Relaxed structures: PbO2

In PbO2, a fraction x of the Pb atoms was replaced by Ge. Every composition used one cell of 12 atoms with 4 of these sites, and the atoms and the lattice relaxed.

PbO2 (Pa-3), relaxed in LDA (VASP):
{"group": "Pa-3", "cell": {"a": 5.357}, "sites": [["O", "8c", 0.1658, 0.6658, 0.8342], ["Pb", "4a", 0, 0, 0]]}

PbO2 (Pa-3), relaxed in BEEF-vdW (VASP):
{"group": "Pa-3", "cell": {"a": 5.481}, "sites": [["O", "8c", 0.1626, 0.6626, 0.8374], ["Pb", "4a", 0, 0, 0]]}

PbO2 (Pa-3), relaxed in HISS+SOC (our DFT code):
{"group": "Pa-3", "cell": {"a": 5.265}, "sites": [["O", "8c", 0.1615, 0.6615, 0.8385], ["Pb", "4a", 0, 0, 0]]}

Pb3GeO8 (R-3), relaxed in HSE06 (our DFT code):
{"group": "R-3", "cell": {"a": 7.22, "c": 9.139}, "sites": [["Ge", "3a", 0, 0, 0], ["O", "6c", 0, 0, 0.3575], ["O", "18f", 0.0554, 0.8036, 0.1081], ["Pb", "9e", 0, 0.5, 0]]}

Pb3GeO8 (R-3), relaxed in HISS+SOC (our DFT code):
{"group": "R-3", "cell": {"a": 7.15, "c": 9.04}, "sites": [["Ge", "3a", 0, 0, 0], ["O", "6c", 0, 0, 0.3567], ["O", "18f", 0.0542, 0.8023, 0.1086], ["Pb", "9e", 0, 0.5, 0]]}

PbGeO4 (P21/c), unstable to distortion according to a learned potential, relaxed in PBEsol (our DFT code):
{"group": "P2_1/c", "cell": {"a": 5.07, "b": 4.989, "c": 5.098, "beta": 94.87}, "sites": [["Ge", "2a", 0, 0, 0], ["O", "4e", 0.1443, 0.1849, 0.705], ["O", "4e", 0.3247, 0.6425, 0.6177], ["Pb", "2d", 0.5, 0, 0.5]]}

PbGeO4 (P21/c), unstable to distortion according to a learned potential, relaxed in LDA (VASP):
{"group": "P2_1/c", "cell": {"a": 5.038, "b": 5.007, "c": 5.055, "beta": 94.18}, "sites": [["Ge", "2a", 0, 0, 0], ["O", "4e", 0.146, 0.1827, 0.7019], ["O", "4e", 0.3248, 0.6402, 0.6185], ["Pb", "2d", 0.5, 0, 0.5]]}

PbGeO4 (P21/c), unstable to distortion according to a learned potential, relaxed in BEEF-vdW (VASP):
{"group": "P2_1/c", "cell": {"a": 5.158, "b": 5.068, "c": 5.19, "beta": 95.06}, "sites": [["Ge", "2a", 0, 0, 0], ["O", "4e", 0.1434, 0.1859, 0.7061], ["O", "4e", 0.3236, 0.642, 0.6165], ["Pb", "2d", 0.5, 0, 0.5]]}

PbGeO4 (P21/c), unstable to distortion according to a learned potential, relaxed in HSE06 (our DFT code):
{"group": "P2_1/c", "cell": {"a": 5.019, "b": 4.951, "c": 5.052, "beta": 94.61}, "sites": [["Ge", "2a", 0, 0, 0], ["O", "4e", 0.1437, 0.1828, 0.7022], ["O", "4e", 0.325, 0.6448, 0.6199], ["Pb", "2d", 0.5, 0, 0.5]]}

PbGeO4 (P21/c), unstable to distortion according to a learned potential, relaxed in HISS+SOC (our DFT code):
{"group": "P2_1/c", "cell": {"a": 4.973, "b": 4.907, "c": 5.004, "beta": 94.36}, "sites": [["Ge", "2a", 0, 0, 0], ["O", "4e", 0.143, 0.1812, 0.7], ["O", "4e", 0.3256, 0.6458, 0.6208], ["Pb", "2d", 0.5, 0, 0.5]]}

PbGeO4 (P21/c), unstable to distortion according to a learned potential, relaxed in WC (SIESTA):
{"group": "P2_1/c", "cell": {"a": 5.103, "b": 5.072, "c": 5.136, "beta": 94.4}, "sites": [["Ge", "2a", 0, 0, 0], ["O", "4e", 0.1464, 0.1845, 0.7044], ["O", "4e", 0.3258, 0.6386, 0.6152], ["Pb", "2d", 0.5, 0, 0.5]]}

PbGe3O8 (R-3), unstable to distortion according to a learned potential, relaxed in PBEsol (our DFT code):
{"group": "R-3", "cell": {"a": 7.161, "c": 7.889}, "sites": [["Ge", "9e", 0, 0.5, 0], ["O", "6c", 0, 0, 0.3144], ["O", "18f", 0.0337, 0.6312, 0.7863], ["Pb", "3a", 0, 0, 0]]}

PbGe3O8 (R-3), unstable to distortion according to a learned potential, relaxed in HSE06 (our DFT code):
{"group": "R-3", "cell": {"a": 7.088, "c": 7.858}, "sites": [["Ge", "9e", 0, 0.5, 0], ["O", "6c", 0, 0, 0.3162], ["O", "18f", 0.0347, 0.6298, 0.7855], ["Pb", "3a", 0, 0, 0]]}

PbGe3O8 (R-3), unstable to distortion according to a learned potential, relaxed in HISS+SOC (our DFT code):
{"group": "R-3", "cell": {"a": 7.005, "c": 7.836}, "sites": [["Ge", "9e", 0, 0.5, 0], ["O", "6c", 0, 0, 0.319], ["O", "18f", 0.0361, 0.6299, 0.7855], ["Pb", "3a", 0, 0, 0]]}

GeO2 (Pa-3), relaxed in BEEF-vdW (VASP):
{"group": "Pa-3", "cell": {"a": 4.774}, "sites": [["Ge", "4a", 0, 0, 0], ["O", "8c", 0.1566, 0.6566, 0.8434]]}

GeO2 (Pa-3), relaxed in HISS+SOC (our DFT code):
{"group": "Pa-3", "cell": {"a": 4.648}, "sites": [["Ge", "4a", 0, 0, 0], ["O", "8c", 0.1562, 0.6562, 0.8438]]}

GeO2 (Pa-3), relaxed in WC (SIESTA):
{"group": "Pa-3", "cell": {"a": 4.75}, "sites": [["Ge", "4a", 0, 0, 0], ["O", "8c", 0.1558, 0.6558, 0.8442]]}
